Relaxed structures from a DFT study of Zn on Hf's site near the interface of amorphous HfO2 on amorphous InGaZn4O7

They can include metastable forms and reference structures, such as a clean host or a free molecule. Learned potentials proposed many of the starting structures, and made any amorphous part.

A periodic cell (Ga11Hf39In11O157Zn45), relaxed in HSE06:
263
Lattice="11 0 0 0 11 0 0 0 26.5684" pbc="T T T"
O 4.406 8.577 0.109
O 2.95 6.481 0.605
O 10.973 7.122 0.612
In 1.458 2.526 0.869
O 6.783 8.961 0.891
O 9.714 9.502 0.884
Zn 7.349 7.104 1.147
Zn 0.18 10.774 1.081
O 6.14 5.564 1.247
Zn 5.896 1.78 1.386
Zn 2.853 8.367 1.388
O 1.308 4.49 1.48
O 5.135 10.964 1.521
O 1.852 9.948 1.578
In 7.978 10.506 1.569
Zn 4.399 6.042 1.932
O 10.876 1.582 2.023
Zn 3.309 0.059 2.211
Zn 10.193 7.933 2.222
O 7.825 1.419 2.305
O 2.631 1.875 2.478
O 5.416 3.231 2.545
Zn 5.539 9.146 2.488
Zn 6.92 4.383 2.65
O 8.904 4.119 2.659
Ga 9.309 2.356 2.764
O 8.445 7.237 2.79
O 4.229 7.817 2.851
Zn 1.499 5.185 3.222
O 3.483 5.428 3.597
O 7.059 9.937 3.559
Zn 1 1.861 3.735
In 3.766 3.221 3.713
O 0.131 6.504 3.682
O 10.275 9.169 3.933
O 4.005 10.596 4.047
In 9.066 5.688 4.12
Zn 5.816 0.231 4.383
O 1.763 3.538 4.438
Zn 8.229 8.667 4.43
O 9.985 1.887 4.495
O 7.105 4.893 4.571
Ga 3.643 7.069 4.574
O 2.205 8.363 4.595
Zn 10.162 10.947 4.738
Ga 0.424 7.952 4.789
O 5.053 2.09 5.014
O 1.29 0.309 5.112
Ga 2.751 10.036 5.191
Zn 6.406 3.378 5.467
O 8.308 7.187 5.668
O 5.076 7.411 5.674
Zn 1.072 4.685 5.912
O 10.07 4.961 5.861
Zn 6.554 6.164 6.045
Zn 9.602 3.061 6.101
O 8.927 10.437 6.128
O 2.398 6.102 6.234
O 6.052 10.855 6.37
O 0.106 7.944 6.59
Ga 1.22 1.347 6.67
Zn 4.711 1.308 6.745
O 7.805 2.438 6.719
Zn 5.395 8.995 6.746
O 5.434 4.556 6.849
O 0.489 2.989 6.922
O 3.315 9.496 6.898
Ga 7.709 0.528 6.967
In 9.502 6.573 7.33
O 2.894 1.119 7.405
Zn 3.758 5.31 7.393
Zn 10.203 9.584 7.383
Zn 2.024 7.678 7.539
O 0.158 0.298 7.744
O 7.704 5.536 7.998
O 6.388 8.351 8.349
O 5.316 2.051 8.436
In 6.647 3.684 8.395
Ga 2.691 10.455 8.489
Zn 0.696 3.9 8.714
O 10.729 5.585 8.75
O 7.764 0.296 8.768
O 2.675 4.132 8.778
O 3.544 6.905 8.781
O 9.41 8.4 8.754
O 1.494 9.083 8.865
Zn 3.376 2.355 9.169
Zn 4.674 8.357 9.435
Ga 0.292 0.938 9.477
In 6.815 6.486 9.608
O 4.222 10.239 9.605
Zn 5.693 0.661 9.735
O 2.092 0.781 9.845
In 7.713 9.392 9.795
O 10.784 2.622 9.851
O 5.427 4.914 9.975
In 3.373 5.495 10.318
In 10.941 8.942 10.291
Zn 8.297 1.368 10.45
O 7.438 3.146 10.381
O 10.165 10.881 10.406
Ga 10.313 5.928 10.481
O 6.081 8.005 10.848
O 4.252 1.966 10.927
O 8.466 6.133 10.904
O 6.922 0 11.099
O 0.519 7.156 11.107
Zn 5.636 3.35 11.299
O 8.924 8.889 11.49
In 3.357 10.937 11.528
Zn 8.449 4.285 11.667
Zn 10.856 2.685 11.809
O 10.464 4.6 11.768
O 2.489 4.448 11.869
O 3.719 6.929 11.986
O 1.624 9.831 11.986
Zn 2.049 7.965 12.225
O 9.157 1.63 12.293
Zn 9.457 10.631 12.252
Zn 2.875 2.623 12.374
Ga 5.182 7.952 12.537
Zn 8.293 7.421 12.583
O 4.716 9.735 12.661
O 1.106 1.934 13.038
Zn 6.422 10.747 12.952
O 5.152 3.945 13.08
Zn 0.302 5.629 13.221
Zn 3.561 5.237 13.283
O 3.72 1.035 13.381
O 6.503 7.018 13.433
O 8.175 4.104 13.579
O 6.626 1.575 13.771
O 1.401 7.14 13.825
Zn 1.081 10.874 13.765
Ga 8.338 2.278 13.868
O 9.583 6.707 13.904
O 10.219 10.014 13.896
Zn 6.441 5.014 14.049
O 7.242 9.577 14.274
Zn 10.799 8.199 14.421
Hf 4.885 2.206 14.611
O 3.043 3.232 14.728
O 10.912 4.303 14.706
Zn 4.025 10.205 14.694
O 4.5 8.254 14.874
Hf 1.145 2.73 15.035
O 3.338 5.805 15.05
O 2.127 9.676 14.985
O 9.346 1.567 15.226
Hf 9.266 5.306 15.424
Hf 8.774 10.326 15.418
Hf 6.506 7.865 15.538
O 1.04 0.895 15.615
O 7.284 5.922 15.594
Hf 2.549 7.622 15.604
O 5.333 3.811 15.863
O 4.771 0.699 15.968
O 0.596 7.744 16.213
O 8.464 8.379 16.174
O 8.221 3.811 16.283
O 7.555 0.485 16.552
Hf 3.462 4.552 16.601
O 10.338 9.954 16.59
O 1.743 3.47 16.886
O 5.88 9.179 17.013
Hf 1.344 10.397 16.98
O 5.527 6.655 17.052
Hf 8.719 2.105 17.249
O 9.698 6.03 17.224
O 2.874 8.967 17.259
Hf 6.595 4.784 17.389
O 2.92 6.38 17.471
Hf 10.1 8.034 17.534
Hf 5.848 0.12 17.651
Hf 4.478 8.039 18.125
O 1.907 0.892 18.158
O 10.191 3.532 18.17
O 10.107 1.032 18.31
O 7.165 2.861 18.306
O 4.72 4.305 18.279
Hf 0.9 2.507 18.661
O 0.316 9.442 18.686
O 7.605 5.809 18.854
O 7.448 0.295 19.019
O 8.734 8.697 19.002
O 4.713 9.962 18.954
Zn 1.877 5.923 19.124
O 5.013 1.535 19.151
Hf 9.491 5.134 19.282
O 0.159 6.893 19.257
O 2.235 3.967 19.434
Hf 9.337 10.653 19.581
O 5.598 7.539 19.785
Hf 4.117 3.26 19.927
O 2.839 7.619 20.166
Hf 7.122 1.973 20.293
Hf 7.588 7.689 20.336
O 8.501 3.585 20.413
Hf 1.022 8.668 20.352
Hf 4.249 0.046 20.513
O 0.474 1.996 20.598
O 2.316 10.29 20.577
O 8.888 1.095 20.913
O 10.695 4.586 20.899
O 8.968 6.461 20.95
O 5.784 3.362 21.042
O 3.195 1.728 21.084
O 10.801 10.29 21.074
O 3.881 5.088 21.327
O 6.055 0.513 21.413
O 8.187 9.468 21.396
Hf 4.445 7.558 21.501
Hf 9.86 2.757 21.656
Hf 1.482 0.699 21.818
O 4.601 9.525 21.879
O 5.073 5.581 21.994
O 10.903 7.994 22.105
O 6.487 7.827 22.218
Hf 10.267 5.847 22.384
O 1.346 5.99 22.409
O 7.663 2.492 22.705
Hf 6.5 10.015 22.685
Hf 6.426 4.035 22.926
Hf 9.804 9.881 22.865
O 10.755 1.086 23.009
O 1.499 3.291 23.009
O 1.637 9.721 23.012
Hf 2.757 4.688 23.125
O 7.734 5.551 23.166
O 10.011 4.014 23.317
O 3.472 7.353 23.295
Hf 1.423 7.734 23.537
O 4.495 3.505 23.627
O 8.182 10.857 23.599
O 2.315 1.025 23.753
O 8.809 8.271 23.861
O 5.663 0.602 24.244
Hf 7.134 7.154 24.195
O 5.993 8.909 24.506
Hf 0.457 2.401 24.551
O 10.935 6.692 24.602
Hf 7.654 1.491 24.662
O 10.798 9.59 24.716
Hf 4.005 1.901 24.842
O 2.456 5.665 24.864
O 7.174 3.603 24.979
O 5.53 6.062 25.017
Hf 1.827 10.44 24.963
Zn 9.093 4.037 25.082
O 9.467 2.027 25.157
O 2.15 8.433 25.319
Hf 3.885 7.18 25.392
O 2.34 2.885 25.605
Hf 9.854 8.085 25.709
O 3.619 0.025 25.758
O 10.957 4.053 25.815
O 8.214 6.91 25.949
O 0.789 0.845 26.05
Hf 5.507 10.195 26.07
Zn 5.862 4.418 26.21
O 5.083 2.61 26.345
O 7.207 0.412 26.35
Hf 1.074 5.64 26.408

A periodic cell (Ga11Hf39In11O157Zn45), relaxed in HSE06:
263
Lattice="11 0 0 0 11 0 0 0 26.5684" pbc="T T T"
O 4.494 8.579 0.128
O 2.993 6.533 0.643
O 0.067 7.159 0.733
In 1.574 2.561 0.797
O 6.828 8.988 0.927
O 9.744 9.541 1.029
Zn 0.163 10.86 0.98
Zn 7.394 7.121 1.118
O 1.936 10.02 1.222
O 6.177 5.585 1.258
Zn 5.932 1.852 1.414
O 1.356 4.49 1.428
Zn 2.907 8.396 1.376
O 5.263 0.004 1.541
In 7.993 10.561 1.577
O 10.915 1.633 1.992
Zn 4.439 6.055 1.958
Zn 3.37 0.087 2.061
O 7.847 1.493 2.242
Zn 10.203 7.966 2.293
O 2.682 1.884 2.429
Zn 5.591 9.145 2.517
O 5.43 3.279 2.589
Ga 9.346 2.397 2.729
O 8.926 4.157 2.671
Zn 6.947 4.42 2.663
O 8.445 7.257 2.819
O 4.253 7.843 2.865
Zn 1.498 5.193 3.173
O 3.477 5.45 3.6
O 7.084 9.984 3.587
Zn 1.021 1.863 3.678
In 3.76 3.238 3.714
O 0.146 6.484 3.735
O 10.301 9.166 3.995
O 3.98 10.607 3.96
In 9.068 5.71 4.139
Zn 5.78 0.245 4.367
O 1.755 3.541 4.407
O 9.979 1.894 4.472
Zn 8.235 8.692 4.452
O 7.111 4.906 4.595
Ga 3.643 7.083 4.575
O 2.207 8.377 4.577
Zn 10.16 10.966 4.732
Ga 0.442 7.935 4.831
O 5.032 2.092 5.017
O 1.303 0.339 5.083
Ga 2.758 10.06 5.149
Zn 6.386 3.386 5.456
O 8.298 7.209 5.693
O 5.064 7.42 5.692
Zn 1.055 4.696 5.878
O 10.052 4.966 5.88
Zn 9.587 3.063 6.075
Zn 6.544 6.174 6.055
O 8.925 10.454 6.13
O 2.381 6.108 6.244
O 6.036 10.864 6.362
Ga 1.216 1.363 6.645
O 0.108 7.939 6.625
Zn 4.699 1.314 6.748
O 7.789 2.447 6.711
Zn 5.38 9.01 6.75
O 0.479 2.998 6.904
O 5.411 4.56 6.853
O 3.311 9.545 6.868
Ga 7.694 0.54 6.955
In 9.483 6.577 7.341
O 2.881 1.156 7.412
Zn 3.737 5.313 7.408
Zn 10.189 9.587 7.378
Zn 1.997 7.659 7.569
O 0.181 0.288 7.728
O 7.677 5.548 8.01
O 5.304 2.061 8.437
In 6.633 3.691 8.387
O 6.37 8.367 8.361
Ga 2.67 10.474 8.465
Zn 0.673 3.909 8.693
O 7.756 0.306 8.757
O 2.649 4.151 8.801
O 10.716 5.599 8.754
O 3.524 6.91 8.804
O 9.406 8.415 8.765
O 1.504 9.084 8.875
Zn 3.356 2.371 9.157
Zn 4.646 8.376 9.439
Ga 0.271 0.943 9.457
In 6.771 6.497 9.61
O 4.199 10.258 9.594
Zn 5.673 0.665 9.721
O 2.068 0.786 9.844
O 10.748 2.625 9.819
In 7.708 9.402 9.785
O 5.393 4.924 9.991
In 10.948 8.96 10.297
Zn 8.276 1.373 10.435
O 7.409 3.15 10.377
In 3.343 5.506 10.352
O 10.15 10.892 10.405
Ga 10.286 5.943 10.477
O 4.215 1.996 10.92
O 8.438 6.149 10.896
O 6.029 8.004 10.858
O 6.899 0.001 11.081
O 0.49 7.16 11.124
Zn 5.604 3.362 11.301
O 8.906 8.908 11.497
In 3.319 10.941 11.509
Zn 8.421 4.294 11.641
O 10.431 4.598 11.748
Zn 10.815 2.682 11.774
O 2.43 4.473 11.907
O 3.668 6.921 12.044
O 1.576 9.815 11.958
O 9.127 1.628 12.285
Zn 2.831 2.632 12.347
Zn 2.001 7.957 12.26
Zn 9.438 10.638 12.262
Zn 8.264 7.432 12.558
Ga 5.136 7.958 12.552
O 4.679 9.748 12.651
Zn 6.39 10.756 12.926
O 1.067 1.906 12.99
O 5.115 3.973 13.09
Zn 0.286 5.612 13.2
O 3.688 1.046 13.347
Zn 3.498 5.22 13.356
O 6.49 7.038 13.417
O 8.144 4.116 13.554
O 6.59 1.594 13.727
Zn 1.052 10.852 13.717
Ga 8.303 2.291 13.852
O 9.545 6.702 13.889
O 1.323 7.146 13.872
O 10.167 10.025 13.944
Zn 6.427 5.055 13.998
O 7.188 9.595 14.267
Zn 10.703 8.194 14.45
Hf 4.845 2.213 14.573
O 2.98 3.21 14.699
O 10.878 4.288 14.673
Zn 4.029 10.222 14.681
O 4.47 8.224 14.829
O 2.146 9.685 14.899
Hf 1.063 2.671 14.985
O 3.232 5.776 15.14
O 9.342 1.621 15.21
Hf 9.234 5.298 15.389
Hf 8.703 10.374 15.425
Hf 6.5 7.888 15.514
O 0.95 0.829 15.57
O 7.245 5.927 15.573
Hf 2.532 7.68 15.562
O 4.727 0.721 15.942
O 5.26 3.785 15.88
O 8.437 8.387 16.156
O 8.159 3.831 16.262
O 0.571 8.066 16.264
O 7.472 0.609 16.465
Hf 3.389 4.436 16.627
O 1.694 3.349 16.828
O 10.104 10.085 16.789
O 5.899 9.255 16.949
Hf 1.263 10.322 16.922
O 9.753 6.086 17.131
O 5.526 6.702 17.054
Hf 8.677 2.16 17.247
O 2.906 8.977 17.186
Hf 6.544 4.789 17.363
O 2.802 6.367 17.394
Hf 5.822 0.189 17.63
Hf 10.034 8.077 17.598
O 1.903 0.783 18.082
O 10.222 3.584 18.071
Hf 4.506 8.088 18.092
O 10.138 1.151 18.276
O 7.136 2.937 18.318
O 4.68 4.334 18.278
Hf 0.897 2.405 18.574
O 0.284 9.506 18.708
O 7.646 5.831 18.782
O 2.871 6.76 18.779
O 7.498 0.386 18.92
O 4.726 9.968 18.93
O 8.612 8.732 19.146
O 5.034 1.547 19.182
Hf 9.601 5.176 19.197
O 10.917 7.006 19.306
O 2.245 3.751 19.362
Hf 9.396 10.712 19.438
O 5.496 7.483 19.825
Hf 4.128 3.31 19.992
Zn 1.773 5.507 20.228
Hf 7.127 2.029 20.298
O 8.637 3.574 20.327
Hf 7.517 7.454 20.252
Hf 0.821 8.65 20.443
Hf 4.242 10.955 20.536
O 0.504 1.886 20.555
O 2.253 10.333 20.686
O 10.887 4.672 20.778
O 8.872 1.048 20.855
O 5.866 3.535 21.044
O 8.9 6.275 20.978
O 3.333 1.72 21.129
O 10.44 10.043 21.103
O 2.401 7.601 21.182
O 3.614 5.081 21.325
O 6.048 0.531 21.387
Hf 4.411 7.179 21.538
Hf 9.915 2.678 21.557
O 4.694 9.319 21.818
Hf 1.633 0.829 21.932
O 7.374 8.546 21.967
O 10.877 7.822 22.195
O 6.126 6.226 22.323
Hf 10.228 5.808 22.428
O 7.752 2.594 22.607
O 1.304 5.732 22.647
Hf 6.377 10.125 22.773
O 1.708 2.987 22.91
Hf 6.539 4.215 22.905
O 10.847 1.06 23.043
O 1.295 9.748 23.085
Hf 10.068 9.915 23.141
O 10.248 3.826 23.212
Hf 2.842 4.538 23.192
O 3.689 7.112 23.386
Hf 1.638 7.652 23.369
O 8.255 10.898 23.407
O 8.375 5.554 23.508
O 4.686 3.561 23.61
O 2.667 0.757 23.738
O 8.983 8.406 24.017
Hf 7.29 7.227 24.059
O 5.725 0.602 24.231
Hf 0.435 2.502 24.526
O 6.034 8.88 24.464
Hf 7.747 1.511 24.58
O 0.162 6.863 24.72
Hf 4.112 1.909 24.845
O 7.207 3.591 24.887
Zn 9.119 4.2 24.931
O 2.624 5.582 24.957
O 5.757 6.102 25.051
O 2.406 8.462 25.116
O 10.85 9.801 25.09
Hf 1.928 10.428 25.084
O 9.498 2.089 25.156
O 2.415 2.933 25.44
Hf 4.034 7.112 25.433
O 10.987 4.176 25.715
Hf 9.955 8.127 25.837
O 3.744 0.126 25.9
O 8.264 7.01 25.944
O 0.889 1 26.039
Hf 5.588 10.186 26.108
O 7.33 0.361 26.246
Zn 5.978 4.444 26.186
O 5.162 2.652 26.363
Hf 1.144 5.717 26.38

A periodic cell (Ga11Hf39In11O157Zn45, charge -2), relaxed in HSE06:
263
Lattice="11 0 0 0 11 0 0 0 26.5684" pbc="T T T"
O 4.371 8.613 0.133
O 10.912 7.148 0.591
O 2.896 6.522 0.669
In 1.51 2.539 0.782
O 6.762 8.982 0.906
O 9.694 9.543 0.907
Zn 0.163 10.813 1.039
Zn 7.32 7.109 1.104
O 6.141 5.554 1.332
Zn 5.897 1.784 1.355
O 1.3 4.48 1.429
Zn 2.814 8.399 1.406
O 5.145 10.973 1.54
O 1.816 9.978 1.619
In 7.957 10.535 1.56
Zn 4.394 6.082 1.941
O 10.896 1.62 1.996
Zn 3.312 0.078 2.175
Zn 10.151 7.972 2.193
O 7.839 1.438 2.314
O 2.644 1.903 2.427
Zn 5.526 9.163 2.489
O 5.462 3.18 2.607
Ga 9.33 2.368 2.746
O 8.916 4.13 2.677
Zn 6.932 4.374 2.687
O 8.425 7.244 2.789
O 4.22 7.837 2.878
Zn 1.497 5.175 3.172
O 3.476 5.428 3.597
O 7.049 9.953 3.574
Zn 1.011 1.857 3.687
In 3.768 3.221 3.701
O 0.136 6.489 3.678
O 10.264 9.163 3.938
O 3.986 10.618 4.039
In 9.066 5.702 4.118
Zn 5.797 0.248 4.378
O 1.757 3.535 4.411
Zn 8.209 8.657 4.409
O 9.988 1.883 4.487
O 7.119 4.879 4.614
Ga 3.639 7.062 4.586
O 2.198 8.355 4.608
Zn 10.15 10.945 4.733
Ga 0.415 7.943 4.777
O 5.023 2.091 5.044
O 1.286 0.314 5.096
Ga 2.743 10.036 5.181
Zn 6.389 3.366 5.481
O 8.302 7.192 5.67
O 5.072 7.395 5.689
Zn 1.066 4.684 5.886
O 10.064 4.96 5.858
Zn 9.592 3.059 6.086
Zn 6.553 6.151 6.073
O 8.937 10.437 6.144
O 2.399 6.087 6.25
O 6.045 10.854 6.372
O 0.102 7.93 6.58
Ga 1.211 1.346 6.655
O 7.798 2.426 6.731
Zn 5.39 8.991 6.747
Zn 4.696 1.295 6.766
O 0.49 2.992 6.906
O 5.412 4.535 6.875
O 3.317 9.5 6.888
Ga 7.706 0.515 6.971
In 9.495 6.575 7.33
O 2.877 1.115 7.409
Zn 3.739 5.292 7.44
Zn 10.217 9.57 7.399
Zn 2.012 7.657 7.546
O 0.154 0.298 7.735
O 7.687 5.524 7.989
O 6.383 8.346 8.342
In 6.62 3.665 8.417
O 5.289 2.027 8.471
Ga 2.683 10.449 8.483
Zn 0.695 3.889 8.706
O 10.729 5.575 8.731
O 7.74 0.275 8.773
O 2.668 4.122 8.814
O 3.528 6.891 8.814
O 9.421 8.386 8.762
O 1.471 9.082 8.836
Zn 3.362 2.344 9.208
Zn 4.673 8.345 9.445
Ga 0.285 0.925 9.472
In 6.808 6.462 9.609
O 4.211 10.229 9.6
Zn 5.696 0.615 9.729
O 2.086 0.765 9.85
O 10.753 2.606 9.814
In 7.72 9.366 9.802
O 5.417 4.894 9.994
In 10.983 8.946 10.341
O 7.412 3.125 10.386
In 3.365 5.493 10.385
O 10.157 10.878 10.41
Zn 8.272 1.346 10.462
Ga 10.32 5.915 10.465
O 6.084 7.971 10.834
O 8.475 6.117 10.886
O 4.213 1.984 10.985
O 0.532 7.122 11.106
O 6.909 10.981 11.112
Zn 5.619 3.347 11.358
O 8.948 8.878 11.481
Zn 8.457 4.262 11.643
In 3.346 10.906 11.555
O 10.46 4.564 11.728
Zn 10.807 2.64 11.781
O 2.429 4.465 11.899
O 1.607 9.75 11.919
O 3.732 6.881 12.036
O 9.104 1.611 12.306
Zn 2.074 7.914 12.276
Zn 9.426 10.624 12.27
Zn 2.821 2.584 12.361
Ga 5.188 7.913 12.547
Zn 8.35 7.413 12.575
O 4.73 9.678 12.589
O 1.065 1.781 12.917
Zn 6.347 10.796 12.979
O 5.17 3.997 13.133
Zn 0.351 5.576 13.182
O 3.782 0.881 13.436
O 6.572 7.046 13.407
O 8.178 4.096 13.547
Zn 3.45 5.103 13.463
Zn 1.071 10.817 13.728
O 6.562 1.632 13.794
Ga 8.296 2.275 13.903
O 9.62 6.672 13.887
O 1.421 7.074 13.859
O 10.217 9.968 13.889
Zn 6.477 5.084 13.971
O 2.963 3.139 14.344
O 7.242 9.626 14.256
Zn 10.828 8.156 14.454
O 10.88 4.224 14.611
Hf 4.817 2.258 14.678
Zn 4.018 10.204 14.687
O 4.525 8.199 14.826
Hf 1.131 2.672 14.929
O 2.141 9.622 14.91
O 9.36 1.554 15.214
O 3.193 5.666 15.247
Hf 9.262 5.242 15.371
Hf 8.786 10.353 15.413
Hf 6.563 7.886 15.516
O 1.051 0.846 15.553
O 7.288 5.895 15.552
Hf 2.617 7.594 15.648
O 4.744 0.746 16.025
O 5.111 3.786 16.051
O 8.494 8.369 16.116
O 8.176 3.76 16.248
O 0.672 7.868 16.253
O 7.53 0.534 16.512
O 10.303 9.983 16.616
O 1.764 3.38 16.72
Hf 1.363 10.332 16.919
Hf 3.365 4.673 17.034
O 5.92 9.239 16.953
O 9.776 6.026 17.106
O 5.654 6.72 17.056
O 3.001 9.067 17.201
Hf 8.691 2.1 17.316
Hf 6.613 4.813 17.402
Hf 10.124 8.034 17.544
O 3.073 6.599 17.555
Hf 5.856 0.186 17.658
O 1.954 0.825 18.075
O 10.209 3.561 18.148
Hf 4.574 8.075 18.091
O 10.174 1.061 18.273
O 7.229 3.004 18.394
Hf 0.93 2.436 18.497
O 4.843 4.463 18.481
O 0.386 9.43 18.652
O 7.712 5.919 18.79
O 8.7 8.788 18.92
O 7.559 0.491 18.951
O 4.845 9.964 18.984
O 2.339 3.925 19.092
O 5.076 1.572 19.195
Hf 9.602 5.227 19.222
O 10.961 6.955 19.264
Hf 9.38 10.679 19.577
O 5.57 7.476 19.822
Hf 4.126 3.327 20.049
Hf 7.622 7.715 20.262
Hf 7.192 2.077 20.366
Zn 1.753 5.518 20.411
Hf 1.029 8.654 20.363
Hf 4.322 0.026 20.543
O 0.612 2.02 20.488
O 8.625 3.689 20.474
O 2.672 7.467 20.646
O 2.382 10.281 20.597
O 10.866 4.733 20.837
O 8.983 1.177 20.882
O 8.889 6.444 21.015
O 10.853 10.303 21.043
O 3.277 1.718 21.104
O 5.847 3.491 21.1
O 3.481 4.862 21.347
O 8.307 9.566 21.307
O 6.134 0.54 21.41
Hf 10.045 2.792 21.548
Hf 4.598 7.398 21.653
Hf 1.554 0.721 21.811
O 4.692 9.463 21.859
O 10.927 7.924 22.079
O 6.674 7.995 22.138
Hf 10.135 5.901 22.509
O 1.3 5.852 22.552
O 7.681 2.507 22.706
O 5.688 5.933 22.666
Hf 6.589 10.028 22.653
O 1.537 3.075 22.874
Hf 9.884 9.876 22.854
O 10.808 1.072 22.986
Hf 6.43 4.095 22.981
O 1.484 9.694 23.013
Hf 2.761 4.508 23.19
O 10.184 3.905 23.256
O 3.539 7.408 23.397
O 8.203 5.479 23.491
Hf 1.498 7.673 23.486
O 4.549 3.461 23.648
O 8.244 10.867 23.591
O 2.501 0.873 23.69
O 8.829 8.247 23.782
Hf 7.064 7.101 24.074
O 5.669 0.615 24.262
Hf 0.373 2.466 24.502
O 6.048 8.926 24.493
Hf 7.674 1.513 24.61
O 10.926 6.74 24.577
Hf 4.03 1.839 24.836
O 10.716 9.71 24.793
Zn 9.03 4.165 24.94
O 2.458 5.681 24.894
Hf 1.797 10.431 24.941
O 7.092 3.573 25
O 9.444 2.098 25.166
O 5.566 6.141 25.272
O 2.093 8.438 25.31
O 2.299 2.932 25.437
Hf 3.872 7.168 25.453
Hf 9.806 8.121 25.661
O 3.606 0.022 25.814
O 10.907 4.137 25.758
O 8.148 7.022 25.915
O 0.81 0.901 26.029
Hf 5.515 10.183 26.057
Zn 5.823 4.41 26.266
O 7.182 0.454 26.351
O 4.959 2.645 26.414
Hf 1.032 5.683 26.382
